Relaxed structures from a DFT study of an adatom of Se on free-standing monolayer h-BN

They can include metastable forms and reference structures, such as a clean host or a free molecule. Learned potentials proposed many of the starting structures, and made any amorphous part.

A slab (B81N81Se, charge +2), relaxed in HSE06:
163
Lattice="22.4557 0 0 -11.2278 19.4472 0 0 0 16" pbc="T T F"
B 4.996 0 6.833
B 7.485 0 6.799
B 9.98 0.002 6.787
B 12.476 0 6.798
B 14.965 0 6.833
N 4.992 1.441 6.823
N 7.486 1.441 6.791
N 9.981 1.441 6.781
N 12.475 1.441 6.792
N 14.969 1.441 6.823
B 3.747 2.166 6.834
B 6.241 2.165 6.799
B 8.735 2.16 6.781
B 11.226 2.16 6.781
B 13.72 2.165 6.799
B 16.214 2.166 6.834
N -1.247 3.599 6.838
N 1.25 3.603 6.823
N 3.745 3.602 6.807
N 6.239 3.602 6.786
N 8.733 3.602 6.773
N 11.228 3.602 6.773
N 13.722 3.602 6.787
N 16.216 3.602 6.808
N 18.711 3.602 6.824
B -2.496 4.323 6.817
B 0.002 4.323 6.817
B 2.499 4.326 6.803
B 4.993 4.322 6.787
B 7.485 4.322 6.773
B 9.98 4.325 6.768
B 12.476 4.322 6.774
B 14.968 4.322 6.789
B 17.462 4.326 6.804
N -2.495 5.761 6.792
N 0 5.761 6.791
N 2.496 5.762 6.783
N 4.991 5.763 6.773
N 7.486 5.763 6.763
N 9.981 5.762 6.76
N 12.475 5.763 6.765
N 14.97 5.763 6.775
N 17.465 5.762 6.785
B -3.744 6.481 6.782
B -1.247 6.484 6.785
B 1.25 6.482 6.781
B 3.743 6.482 6.772
B 6.239 6.485 6.762
B 8.735 6.482 6.757
B 11.226 6.482 6.758
B 13.722 6.485 6.765
B 16.218 6.482 6.775
N -3.743 7.922 6.771
N -1.247 7.921 6.772
N 1.248 7.922 6.769
N 3.743 7.923 6.762
N 6.238 7.923 6.754
N 8.733 7.923 6.75
N 11.228 7.923 6.752
N 13.723 7.923 6.758
N 16.218 7.923 6.766
B -4.99 8.645 6.766
B -2.493 8.641 6.769
B -0.001 8.641 6.768
B 2.495 8.645 6.764
B 4.992 8.642 6.758
B 7.484 8.642 6.752
B 9.98 8.644 6.751
B 12.477 8.642 6.755
B 14.969 8.642 6.761
N -4.99 10.083 6.764
N -2.495 10.083 6.764
N 0 10.083 6.764
N 2.495 10.083 6.763
N 4.99 10.083 6.76
N 7.485 10.083 6.756
N 9.981 10.083 6.756
N 12.476 10.083 6.758
N 14.971 10.083 6.762
B -6.236 10.802 6.766
B -3.744 10.802 6.764
B -1.247 10.805 6.763
B 1.249 10.802 6.764
B 3.741 10.802 6.764
B 6.237 10.804 6.763
B 8.734 10.801 6.762
B 11.227 10.801 6.763
B 13.724 10.804 6.765
N -6.237 12.244 6.772
N -3.742 12.244 6.766
N -1.247 12.244 6.763
N 1.248 12.244 6.766
N 3.742 12.244 6.773
N 6.238 12.244 6.777
N 8.733 12.243 6.779
N 11.228 12.243 6.779
N 13.723 12.244 6.777
B -7.486 12.963 6.783
B -4.99 12.966 6.774
B -2.493 12.963 6.766
B -0.001 12.963 6.766
B 2.495 12.966 6.774
B 4.991 12.963 6.784
B 7.483 12.959 6.79
B 9.981 12.959 6.793
B 12.478 12.959 6.789
N -7.486 14.405 6.805
N -4.991 14.406 6.785
N -2.495 14.405 6.772
N 0.001 14.405 6.772
N 2.496 14.406 6.785
N 4.991 14.405 6.805
N 7.484 14.403 6.819
N 9.981 14.403 6.827
N 12.477 14.403 6.818
B -8.732 15.122 6.832
B -6.236 15.123 6.805
B -3.744 15.124 6.783
B -1.247 15.127 6.775
B 1.249 15.124 6.783
B 3.742 15.123 6.805
B 6.237 15.122 6.833
B 8.732 15.112 6.848
B 11.229 15.112 6.848
N -6.239 16.567 6.824
N -3.743 16.566 6.793
N -1.247 16.566 6.784
N 1.248 16.566 6.792
N 3.744 16.567 6.824
B -4.989 17.288 6.811
B -2.493 17.285 6.79
B -0.001 17.285 6.789
B 2.494 17.288 6.81
N -4.99 18.727 6.815
N -2.495 18.727 6.792
N 0 18.727 6.791
N 2.495 18.727 6.814
B 2.509 0.007 6.907
B 17.452 0.007 6.907
N 0.003 1.444 6.922
N 2.497 1.442 6.875
N 17.464 1.442 6.875
N 19.958 1.444 6.922
B -1.247 2.171 6.898
B 1.257 2.17 6.87
B 18.704 2.17 6.87
N -8.735 16.567 6.876
N 6.24 16.567 6.877
N 8.732 16.561 6.916
N 11.229 16.561 6.916
B -9.973 17.277 6.936
B -7.483 17.286 6.858
B 4.988 17.286 6.858
B 7.479 17.277 6.937
N -7.483 18.728 6.866
N 4.989 18.728 6.865
B 9.98 17.23 7.027
N -9.976 18.728 6.989
N 7.481 18.728 6.989
B 0.045 0.034 7.056
B 19.917 0.034 7.056
N 9.981 18.722 7.256
Se 9.978 18.74 9.25

A slab (B81N81Se, charge -1, net moment 1 μB), relaxed in r2SCAN+rVV10:
163
Lattice="22.4948 0 0 -11.2474 19.4811 0 0 0 16" pbc="T T F"
N 9.998 18.759 6.522
N 0.001 1.445 6.614
N 19.996 1.445 6.619
B 21.246 2.157 6.647
N 8.747 16.593 6.617
N 11.25 16.593 6.61
B 7.505 17.319 6.649
B 9.999 17.323 6.634
B 12.491 17.319 6.639
N -9.995 18.758 6.608
N 7.497 18.758 6.62
B 8.754 19.477 6.633
B 11.242 19.477 6.628
B 9.998 -0.002 6.749
N 2.499 1.442 6.671
N 4.999 1.442 6.713
N 7.499 1.442 6.738
N 9.998 1.442 6.748
N 12.498 1.442 6.745
N 14.998 1.442 6.725
N 17.497 1.442 6.683
B 1.243 2.158 6.664
B 3.743 2.16 6.703
B 6.245 2.162 6.73
B 8.747 2.163 6.746
B 11.25 2.163 6.749
B 13.752 2.162 6.74
B 16.254 2.16 6.715
B 18.754 2.158 6.672
N -1.249 3.608 6.679
N 1.25 3.608 6.69
N 3.749 3.607 6.715
N 6.248 3.607 6.736
N 8.748 3.607 6.748
N 13.748 3.607 6.743
N 16.248 3.607 6.725
N 18.747 3.608 6.696
B -2.496 4.324 6.703
B -0.002 4.324 6.7
B 2.495 4.325 6.714
B 4.995 4.326 6.732
B 7.497 4.327 6.745
B 12.5 4.327 6.75
B 15.001 4.326 6.74
B 17.501 4.325 6.722
N -2.498 5.773 6.724
N 0 5.772 6.722
N 2.499 5.772 6.73
N 4.999 5.772 6.74
N 7.499 5.772 6.748
N 14.998 5.772 6.745
N 17.498 5.772 6.735
B -3.746 6.491 6.737
B -1.249 6.491 6.732
B 1.249 6.491 6.734
B 3.747 6.492 6.741
B 6.247 6.493 6.747
B 16.25 6.492 6.745
N -3.748 7.937 6.747
N -1.249 7.937 6.745
N 1.25 7.937 6.745
N 3.749 7.937 6.747
N 6.249 7.937 6.748
N 8.749 7.937 6.749
N 11.248 7.937 6.749
N 13.748 7.937 6.75
N 16.248 7.937 6.749
B -2.498 8.657 6.75
B 0 8.657 6.75
B 2.499 8.657 6.75
B 4.999 8.658 6.749
B 7.498 8.66 6.748
B 9.998 8.66 6.747
B 12.498 8.66 6.748
B 14.998 8.658 6.75
N 4.999 10.101 6.748
N 7.499 10.102 6.742
N 9.998 10.102 6.738
N 12.498 10.102 6.74
N 14.998 10.101 6.746
B -6.248 10.824 6.748
B 6.249 10.825 6.742
B 8.749 10.827 6.735
B 11.248 10.827 6.734
B 13.748 10.825 6.739
N -6.247 12.265 6.741
N 3.749 12.265 6.746
N 6.249 12.266 6.732
N 8.748 12.267 6.719
N 11.248 12.266 6.716
N 13.748 12.266 6.727
B -7.498 12.99 6.729
B -4.999 12.988 6.745
B 5.001 12.99 6.736
B 7.5 12.993 6.717
B 9.998 12.995 6.707
B 12.497 12.993 6.712
N -7.497 14.43 6.715
N -4.997 14.43 6.739
N 2.499 14.429 6.745
N 4.999 14.43 6.724
N 7.498 14.43 6.692
N 9.998 14.431 6.675
N 12.499 14.43 6.685
B -8.75 15.156 6.693
B -6.25 15.153 6.724
B -3.749 15.152 6.745
B 3.752 15.153 6.733
B 6.252 15.156 6.702
B 8.75 15.161 6.667
B 11.247 15.161 6.662
N -8.747 16.594 6.668
N -6.247 16.594 6.714
N -3.748 16.594 6.74
N 1.25 16.594 6.747
N 3.749 16.594 6.725
N 6.249 16.594 6.679
B -7.503 17.316 6.691
B -5.001 17.315 6.728
B -2.5 17.315 6.747
B 0.002 17.315 6.75
B 2.503 17.315 6.737
B 5.005 17.316 6.703
N -7.497 18.758 6.683
N -4.998 18.758 6.725
N -2.499 18.758 6.745
N 0.001 18.758 6.748
N 2.5 18.758 6.735
N 4.999 18.758 6.697
B -8.756 19.477 6.659
B -6.254 19.478 6.709
B -3.751 19.479 6.737
B 1.253 19.479 6.744
B 3.756 19.478 6.722
B 6.259 19.477 6.672
N 11.248 3.607 6.75
B 9.998 4.328 6.751
N 9.998 5.772 6.751
N 12.498 5.772 6.751
B 8.748 6.494 6.751
B 11.249 6.494 6.752
B 13.75 6.493 6.75
B -4.997 8.657 6.751
N -4.998 10.101 6.752
N -2.498 10.101 6.754
N 0.001 10.101 6.755
N 2.5 10.101 6.753
B -3.748 10.822 6.754
B -1.249 10.822 6.756
B 1.25 10.822 6.755
B 3.75 10.823 6.75
N -3.748 12.265 6.752
N -1.249 12.265 6.757
N 1.25 12.265 6.755
B -2.499 12.987 6.755
B 0.001 12.987 6.756
B 2.501 12.988 6.75
N -2.498 14.43 6.752
N 0 14.429 6.754
B -1.249 15.151 6.753
B 1.252 15.151 6.75
N -1.249 16.594 6.751
Se 10.018 18.735 9.478

A slab (B81N81Se, charge -1, net moment 1 μB), relaxed in r2SCAN+rVV10:
163
Lattice="22.4948 0 0 -11.2474 19.4811 0 0 0 16" pbc="T T F"
N 0 10.102 6.548
B -1.249 10.823 6.548
B 1.25 10.823 6.547
N -1.249 12.266 6.544
N 1.249 12.266 6.543
B -2.499 12.988 6.55
B 0 12.987 6.544
B 2.5 12.988 6.547
N 0 14.43 6.544
N 2.499 14.43 6.549
B -1.25 15.152 6.55
B 1.25 15.152 6.548
B 7.495 -0.001 6.591
B 9.997 -0.001 6.571
B 12.498 -0.001 6.571
B 15 -0.002 6.589
N 7.498 1.442 6.597
N 9.997 1.443 6.578
N 12.497 1.443 6.577
N 14.997 1.442 6.597
B 6.241 2.161 6.621
B 8.745 2.163 6.588
B 11.247 2.163 6.579
B 13.75 2.163 6.588
B 16.253 2.161 6.621
N 3.747 3.607 6.649
N 6.247 3.607 6.614
N 8.747 3.607 6.59
N 11.247 3.607 6.583
N 13.747 3.607 6.59
N 16.247 3.607 6.615
B -2.493 4.324 6.637
B 0 4.324 6.643
B 2.493 4.323 6.637
B 4.992 4.325 6.62
B 7.494 4.327 6.598
B 9.996 4.328 6.586
B 12.498 4.328 6.586
B 15 4.327 6.599
B 17.503 4.325 6.621
N -2.499 5.774 6.598
N 0 5.775 6.598
N 2.498 5.773 6.598
N 4.997 5.772 6.595
N 7.497 5.772 6.589
N 9.997 5.772 6.585
N 12.497 5.772 6.586
N 14.997 5.772 6.59
N 17.497 5.772 6.597
B -3.746 6.491 6.589
B -1.248 6.491 6.587
B 1.248 6.491 6.587
B 3.745 6.491 6.587
B 6.245 6.492 6.587
B 8.746 6.493 6.586
B 11.247 6.494 6.586
B 13.748 6.493 6.587
B 16.249 6.492 6.588
N -3.749 7.938 6.571
N -1.25 7.939 6.565
N 1.249 7.939 6.564
N 3.748 7.937 6.569
N 6.248 7.937 6.576
N 8.747 7.937 6.582
N 11.247 7.937 6.586
N 13.747 7.937 6.584
N 16.247 7.937 6.578
B -4.997 8.658 6.571
B -2.498 8.657 6.562
B 0 8.657 6.559
B 2.498 8.657 6.561
B 4.997 8.658 6.569
B 7.497 8.659 6.578
B 9.997 8.66 6.586
B 12.497 8.66 6.587
B 14.998 8.659 6.58
N -4.998 10.102 6.564
N -2.499 10.102 6.553
N 2.499 10.102 6.551
N 4.998 10.102 6.561
N 7.498 10.102 6.576
N 9.997 10.102 6.59
N 12.497 10.102 6.591
N 14.997 10.102 6.579
B -6.248 10.824 6.572
B -3.749 10.823 6.557
B 3.749 10.823 6.554
B 6.248 10.825 6.569
B 8.748 10.827 6.588
B 11.247 10.828 6.599
B 13.747 10.827 6.59
N -6.247 12.266 6.573
N -3.748 12.266 6.554
N 3.748 12.266 6.552
N 6.248 12.266 6.57
N 8.747 12.267 6.597
N 11.247 12.268 6.615
N 13.747 12.267 6.599
B -7.499 12.991 6.592
B -4.999 12.989 6.566
B 4.999 12.989 6.562
B 7.499 12.992 6.589
B 9.998 12.996 6.621
B 12.496 12.996 6.623
N -7.496 14.43 6.602
N -4.997 14.43 6.569
N -2.498 14.43 6.551
N 4.997 14.43 6.565
N 7.497 14.431 6.599
B -8.749 15.159 6.641
B -6.25 15.154 6.592
B -3.75 15.152 6.563
B 3.75 15.153 6.56
B 6.25 15.155 6.588
B 8.75 15.161 6.639
N -6.246 16.593 6.603
N -3.747 16.594 6.569
N -1.249 16.594 6.554
N 1.249 16.594 6.553
N 3.748 16.594 6.566
N 6.246 16.594 6.6
B -7.502 17.319 6.648
B -5.001 17.317 6.591
B -2.501 17.316 6.565
B 0 17.316 6.557
B 2.501 17.316 6.563
B 5.002 17.317 6.588
B 7.503 17.319 6.645
N -4.997 18.758 6.601
N -2.499 18.759 6.573
N 0 18.759 6.564
N 2.499 18.759 6.571
N 4.998 18.758 6.599
B -6.255 19.479 6.64
B 6.256 19.478 6.638
N 4.998 1.442 6.65
N 17.497 1.442 6.652
B 3.736 2.157 6.689
B 18.758 2.158 6.694
N -1.25 3.611 6.661
N 1.249 3.61 6.663
N 18.747 3.608 6.651
N 9.997 14.432 6.651
N 12.498 14.432 6.652
B 11.247 15.167 6.691
N -8.744 16.593 6.666
N 8.745 16.595 6.664
N -7.494 18.758 6.665
N 7.496 18.758 6.662
N 2.499 1.443 6.759
N 19.995 1.444 6.771
B -1.234 2.156 6.763
B 1.233 2.156 6.767
N 11.247 16.595 6.761
B -9.997 17.329 6.768
B 9.997 17.336 6.768
B -8.759 19.474 6.768
B 8.763 19.472 6.764
N -0.002 1.457 6.851
N -9.982 18.75 6.851
N 9.984 18.755 6.852
B 0.002 -0.001 7.234
Se -11.015 19.35 9.457

A slab (B81N81Se, charge -1, net moment 1 μB), relaxed in HSE06:
163
Lattice="22.4557 0 0 -11.2278 19.4472 0 0 0 16" pbc="T T F"
B 9.98 -0.001 6.538
B 12.477 -0.001 6.538
N 9.98 1.44 6.545
N 12.476 1.44 6.544
B 11.228 2.159 6.546
N 11.228 3.601 6.549
N -3.742 7.923 6.54
N -1.247 7.924 6.538
N 1.248 7.924 6.54
N 3.742 7.923 6.543
N 6.237 7.923 6.547
N 8.733 7.923 6.55
N 13.724 7.923 6.548
N 16.219 7.923 6.544
B -4.988 8.642 6.537
B -2.493 8.642 6.532
B 0 8.642 6.531
B 2.494 8.642 6.534
B 4.989 8.642 6.54
B 7.484 8.644 6.547
B 14.972 8.644 6.545
N -4.989 10.084 6.528
N -2.494 10.084 6.518
N 0 10.084 6.516
N 2.495 10.084 6.52
N 4.99 10.084 6.531
N 7.485 10.084 6.546
N 14.971 10.084 6.544
B -6.237 10.805 6.537
B -3.742 10.804 6.521
B -1.247 10.803 6.513
B 1.248 10.803 6.514
B 3.743 10.804 6.524
B 6.238 10.806 6.54
N -6.236 12.244 6.54
N -3.741 12.244 6.518
N -1.247 12.244 6.507
N 1.248 12.244 6.508
N 3.742 12.244 6.52
N 6.237 12.245 6.543
B -4.99 12.966 6.531
B -2.495 12.965 6.513
B 0.001 12.965 6.507
B 2.496 12.965 6.514
B 4.991 12.966 6.534
N -4.988 14.404 6.537
N -2.494 14.405 6.514
N 0.001 14.405 6.507
N 2.495 14.405 6.515
N 4.989 14.405 6.539
B -3.743 15.126 6.529
B -1.247 15.125 6.513
B 1.248 15.125 6.513
B 3.744 15.126 6.53
N -3.741 16.565 6.537
N -1.247 16.565 6.518
N 1.248 16.565 6.518
N 3.742 16.565 6.538
B -2.496 17.286 6.532
B 0.001 17.286 6.522
B 2.497 17.286 6.532
N -2.494 18.726 6.541
N 0.001 18.726 6.529
N 2.495 18.726 6.54
B 7.482 -0.002 6.564
B 14.975 -0.002 6.563
N 4.989 1.439 6.637
N 7.485 1.439 6.571
N 14.972 1.439 6.57
N 17.467 1.439 6.635
B 6.23 2.157 6.6
B 8.73 2.159 6.558
B 13.727 2.159 6.557
B 16.226 2.157 6.598
N 3.741 3.6 6.638
N 6.237 3.6 6.591
N 8.732 3.6 6.56
N 13.724 3.601 6.558
N 16.22 3.6 6.589
N 18.715 3.601 6.636
B -2.488 4.316 6.624
B 0 4.316 6.638
B 2.488 4.315 6.628
B 4.983 4.317 6.601
B 7.481 4.319 6.57
B 9.979 4.32 6.553
B 12.477 4.32 6.552
B 14.975 4.319 6.568
B 17.473 4.317 6.598
N -2.494 5.763 6.578
N 0 5.764 6.584
N 2.494 5.763 6.581
N 4.989 5.761 6.573
N 7.484 5.762 6.56
N 9.98 5.762 6.552
N 12.476 5.762 6.551
N 14.972 5.762 6.558
N 17.467 5.762 6.57
B -3.739 6.479 6.563
B -1.245 6.479 6.566
B 1.246 6.479 6.568
B 3.739 6.479 6.566
B 6.234 6.48 6.56
B 8.731 6.482 6.554
B 11.228 6.482 6.551
B 13.725 6.482 6.552
B 16.222 6.48 6.557
N 11.228 7.923 6.551
B 9.98 8.645 6.553
B 12.476 8.645 6.552
N 9.98 10.085 6.559
N 12.476 10.085 6.558
B 8.733 10.808 6.559
B 11.228 10.809 6.569
B 13.723 10.808 6.557
N 8.733 12.246 6.572
N 11.228 12.246 6.59
N 13.724 12.246 6.57
B -7.485 12.969 6.562
B 7.486 12.969 6.565
B 9.981 12.973 6.6
B 12.475 12.973 6.599
N -7.483 14.405 6.578
N 7.485 14.406 6.58
N 9.98 14.407 6.636
N 12.476 14.407 6.635
B -8.734 15.133 6.625
B -6.239 15.128 6.565
B 6.24 15.128 6.567
B 8.735 15.135 6.627
N -6.235 16.564 6.582
N 6.236 16.565 6.583
B -7.489 17.288 6.637
B -4.993 17.286 6.566
B 4.994 17.286 6.566
B 7.49 17.289 6.637
N -4.989 18.725 6.578
N 4.99 18.726 6.577
B -6.245 19.444 6.626
B 6.246 19.444 6.623
B 3.729 2.153 6.684
B 18.726 2.153 6.683
N -1.247 3.604 6.657
N 1.247 3.603 6.662
B 11.228 15.141 6.682
N -8.729 16.564 6.659
N 8.731 16.566 6.661
N -7.482 18.725 6.66
N 7.484 18.725 6.657
N 2.495 1.44 6.767
N 19.96 1.441 6.77
B -1.231 2.152 6.771
B 1.231 2.152 6.778
N 11.228 16.566 6.765
B -9.979 17.3 6.776
B 9.98 17.305 6.777
B -8.744 19.439 6.777
B 8.749 19.437 6.771
N -0.002 1.455 6.875
N -9.963 18.717 6.879
N 9.967 18.721 6.875
B 0.002 -0.001 7.265
Se -11.052 19.345 9.493

A slab (B81N81Se, charge -1, net moment 1 μB), relaxed in HSE06:
163
Lattice="22.4557 0 0 -11.2278 19.4472 0 0 0 16" pbc="T T F"
N 0 1.442 6.53
N 19.96 1.443 6.526
N 8.731 16.565 6.528
N 11.23 16.565 6.529
N -9.978 18.726 6.529
N 7.483 18.726 6.525
N 9.98 18.727 6.466
B 8.738 19.444 6.546
B 7.483 -0.001 6.603
B 9.98 -0.001 6.605
B 12.478 -0.001 6.599
N 2.495 1.44 6.568
N 4.99 1.44 6.591
N 7.485 1.44 6.602
N 9.98 1.44 6.603
N 12.476 1.44 6.597
N 14.971 1.44 6.584
N 17.466 1.44 6.56
B 1.241 2.155 6.565
B 3.736 2.157 6.587
B 6.234 2.159 6.6
B 8.732 2.159 6.604
B 11.229 2.159 6.602
B 13.727 2.159 6.593
B 16.225 2.157 6.579
B 18.72 2.155 6.559
B 21.208 2.154 6.553
N -1.247 3.602 6.567
N 1.247 3.602 6.576
N 3.742 3.601 6.591
N 6.237 3.601 6.601
N 8.733 3.601 6.604
N 11.228 3.601 6.602
N 13.724 3.601 6.595
N 16.219 3.601 6.584
N 18.714 3.602 6.571
B -2.493 4.317 6.58
B -0.002 4.317 6.582
B 2.491 4.318 6.591
B 4.986 4.319 6.6
B 7.483 4.32 6.605
B 9.98 4.321 6.604
B 12.478 4.32 6.601
B 14.974 4.319 6.594
B 17.47 4.318 6.585
N -2.495 5.763 6.591
N 0 5.763 6.593
N 2.494 5.763 6.598
N 4.99 5.762 6.603
N 7.485 5.762 6.605
N 9.98 5.762 6.604
N 12.476 5.762 6.602
N 14.971 5.762 6.598
N 17.466 5.763 6.593
B -3.741 6.48 6.597
B -1.247 6.48 6.598
B 1.246 6.48 6.6
B 3.74 6.481 6.604
B 6.236 6.482 6.606
B 8.732 6.483 6.606
B 11.229 6.483 6.605
B 13.725 6.482 6.602
B 16.221 6.481 6.599
N -3.742 7.924 6.603
N -1.247 7.924 6.604
N 1.247 7.924 6.605
N 3.742 7.923 6.606
N 6.237 7.923 6.606
N 8.733 7.923 6.605
N 11.228 7.923 6.604
N 13.724 7.923 6.604
N 16.219 7.923 6.603
B -4.989 8.643 6.606
B -2.495 8.642 6.607
B 0 8.642 6.608
B 2.494 8.643 6.608
B 4.989 8.644 6.607
B 7.485 8.645 6.606
B 9.98 8.646 6.604
B 12.476 8.645 6.604
B 14.972 8.644 6.605
N -4.989 10.084 6.608
N -2.495 10.084 6.61
N 0 10.084 6.611
N 2.495 10.084 6.609
N 4.99 10.084 6.606
N 7.485 10.084 6.602
N 9.98 10.085 6.601
N 12.476 10.084 6.602
N 14.971 10.084 6.605
B -6.237 10.805 6.608
B -3.742 10.804 6.611
B -1.247 10.804 6.612
B 1.247 10.804 6.611
B 3.743 10.805 6.608
B 6.238 10.807 6.603
B 8.733 10.809 6.6
B 11.228 10.809 6.6
B 13.723 10.807 6.603
N -6.237 12.245 6.606
N -3.742 12.244 6.611
N -1.247 12.245 6.612
N 1.247 12.244 6.61
N 3.742 12.245 6.605
N 6.237 12.245 6.597
N 8.733 12.245 6.591
N 11.228 12.245 6.591
N 13.724 12.245 6.598
B -7.486 12.967 6.601
B -4.99 12.966 6.609
B -2.495 12.965 6.613
B 0 12.965 6.612
B 2.496 12.966 6.607
B 4.991 12.967 6.599
B 7.486 12.971 6.59
B 9.98 12.973 6.587
B 12.475 12.971 6.591
N -7.484 14.405 6.595
N -4.989 14.405 6.606
N -2.495 14.405 6.611
N 0 14.405 6.61
N 2.494 14.405 6.603
N 4.989 14.405 6.591
N 7.484 14.406 6.575
N 9.98 14.406 6.568
N 12.476 14.406 6.577
B -8.735 15.13 6.584
B -6.239 15.127 6.6
B -3.743 15.126 6.609
B -1.247 15.125 6.611
B 1.249 15.126 6.606
B 3.745 15.127 6.596
B 6.241 15.13 6.58
B 8.734 15.135 6.564
B 11.227 15.135 6.565
N -8.732 16.566 6.569
N -6.237 16.565 6.595
N -3.742 16.565 6.606
N -1.247 16.565 6.608
N 1.247 16.565 6.602
N 3.742 16.565 6.589
N 6.237 16.566 6.565
B -7.49 17.287 6.584
B -4.993 17.286 6.601
B -2.496 17.286 6.608
B 0.001 17.286 6.606
B 2.498 17.286 6.596
B 4.995 17.287 6.578
B 7.491 17.29 6.552
B 9.981 17.293 6.554
B 12.469 17.29 6.556
N -7.485 18.726 6.577
N -4.99 18.726 6.598
N -2.495 18.726 6.605
N 0 18.726 6.603
N 2.495 18.726 6.592
N 4.99 18.726 6.57
B -8.741 19.444 6.565
B -6.243 19.445 6.591
B 3.748 19.445 6.584
B 6.246 19.444 6.558
B 11.223 19.444 6.551
Se 9.992 18.693 9.534

A slab (B81N81Se, charge -2), relaxed in r2SCAN+rVV10:
163
Lattice="22.4948 0 0 -11.2474 19.4811 0 0 0 16" pbc="T T F"
N 9.998 1.442 6.545
N 8.748 3.607 6.548
N 11.248 3.607 6.548
B 9.998 4.329 6.548
N -2.499 5.774 6.533
N 0 5.774 6.533
N 2.499 5.773 6.537
N 4.998 5.772 6.541
N 7.498 5.772 6.545
N 9.998 5.773 6.548
N 12.498 5.772 6.545
N 14.998 5.772 6.54
N 17.497 5.773 6.536
B -3.747 6.492 6.525
B -1.249 6.492 6.522
B 1.248 6.492 6.525
B 3.746 6.493 6.533
B 6.246 6.495 6.542
B 13.75 6.495 6.542
B 16.25 6.493 6.532
N -3.748 7.938 6.504
N -1.249 7.938 6.499
N 1.249 7.938 6.504
N 3.748 7.937 6.519
N 6.248 7.938 6.54
N 13.748 7.938 6.54
N 16.248 7.937 6.519
B -4.997 8.659 6.509
B -2.499 8.658 6.496
B 0 8.658 6.496
B 2.499 8.659 6.509
B 4.998 8.661 6.532
B 14.998 8.661 6.532
N -4.997 10.101 6.503
N -2.499 10.101 6.487
N 0 10.101 6.487
N 2.498 10.101 6.503
N 4.998 10.102 6.535
N 14.998 10.102 6.535
B -6.248 10.825 6.523
B -3.749 10.823 6.495
B -1.249 10.823 6.485
B 1.25 10.823 6.495
B 3.749 10.825 6.523
N -6.246 12.265 6.531
N -3.748 12.265 6.497
N -1.249 12.265 6.486
N 1.249 12.265 6.497
N 3.747 12.265 6.531
B -5 12.988 6.519
B -2.499 12.987 6.495
B 0.001 12.987 6.495
B 2.501 12.988 6.519
N -4.997 14.429 6.531
N -2.498 14.429 6.503
N 0 14.429 6.503
N 2.498 14.429 6.531
B -3.751 15.15 6.523
B -1.249 15.15 6.508
B 1.252 15.15 6.522
N -3.749 16.593 6.535
N -1.249 16.594 6.518
N 1.25 16.593 6.534
B -2.501 17.314 6.531
B 0.002 17.314 6.531
N -2.5 18.758 6.54
N 0.001 18.758 6.539
B -1.249 19.478 6.541
N 4.997 1.442 6.6
N 7.497 1.442 6.559
N 12.499 1.442 6.558
N 14.999 1.442 6.599
B 1.24 2.156 6.644
B 3.738 2.157 6.612
B 6.242 2.16 6.573
B 8.746 2.162 6.55
B 11.25 2.162 6.55
B 13.754 2.16 6.572
B 16.258 2.157 6.611
B 18.756 2.156 6.643
N -1.249 3.611 6.592
N 1.249 3.609 6.588
N 3.747 3.607 6.576
N 6.247 3.607 6.559
N 13.749 3.607 6.559
N 16.249 3.607 6.575
N 18.747 3.609 6.587
B -2.497 4.325 6.572
B -0.002 4.325 6.572
B 2.494 4.325 6.568
B 4.993 4.326 6.559
B 7.495 4.328 6.551
B 12.501 4.328 6.55
B 15.003 4.326 6.559
B 17.502 4.325 6.567
B 8.747 6.497 6.55
B 11.249 6.497 6.55
N 8.748 7.938 6.558
N 11.248 7.938 6.558
B 7.498 8.664 6.558
B 9.998 8.666 6.572
B 12.498 8.664 6.558
N 7.498 10.103 6.574
N 9.998 10.103 6.598
N 12.498 10.103 6.574
B 6.249 10.83 6.565
B 8.749 10.836 6.61
B 11.247 10.836 6.61
B 13.747 10.83 6.566
N 6.247 12.266 6.584
N 13.749 12.266 6.585
B -7.5 12.991 6.569
B 5.001 12.991 6.569
B 7.501 13.001 6.64
B 12.495 13.001 6.641
N -7.494 14.428 6.589
N 4.996 14.428 6.589
B -6.253 15.151 6.569
B 3.754 15.151 6.569
N -6.247 16.593 6.585
N 3.749 16.593 6.585
B -7.511 17.312 6.642
B -5.005 17.313 6.566
B 2.506 17.313 6.565
B 5.012 17.312 6.641
N -5 18.758 6.575
N 2.501 18.758 6.574
B -6.26 19.475 6.611
B -3.754 19.477 6.558
B 1.255 19.477 6.558
B 3.761 19.475 6.61
N -0.001 1.446 6.68
N 2.498 1.443 6.655
N 17.499 1.443 6.655
N 19.997 1.446 6.68
B 21.245 2.156 6.657
N 8.747 12.268 6.652
N 11.249 12.268 6.653
B 9.998 13.01 6.706
N 7.495 14.429 6.676
N 12.501 14.429 6.676
B 6.256 15.156 6.654
B 13.74 15.156 6.654
N -8.745 16.592 6.677
N 6.246 16.592 6.677
N -7.499 18.758 6.654
N 5.001 18.758 6.653
B -8.768 19.469 6.708
B 6.269 19.469 6.707
N 9.998 14.43 6.794
B 8.749 15.178 6.804
B 11.247 15.178 6.805
B 7.522 17.304 6.806
B 12.474 17.304 6.806
N -9.997 18.76 6.795
N 7.498 18.759 6.796
B 8.771 19.467 6.807
B 11.225 19.467 6.807
N 8.734 16.587 6.905
N 11.262 16.587 6.905
N 9.998 18.775 6.907
B 9.998 17.316 7.399
Se 9.998 17.312 9.515
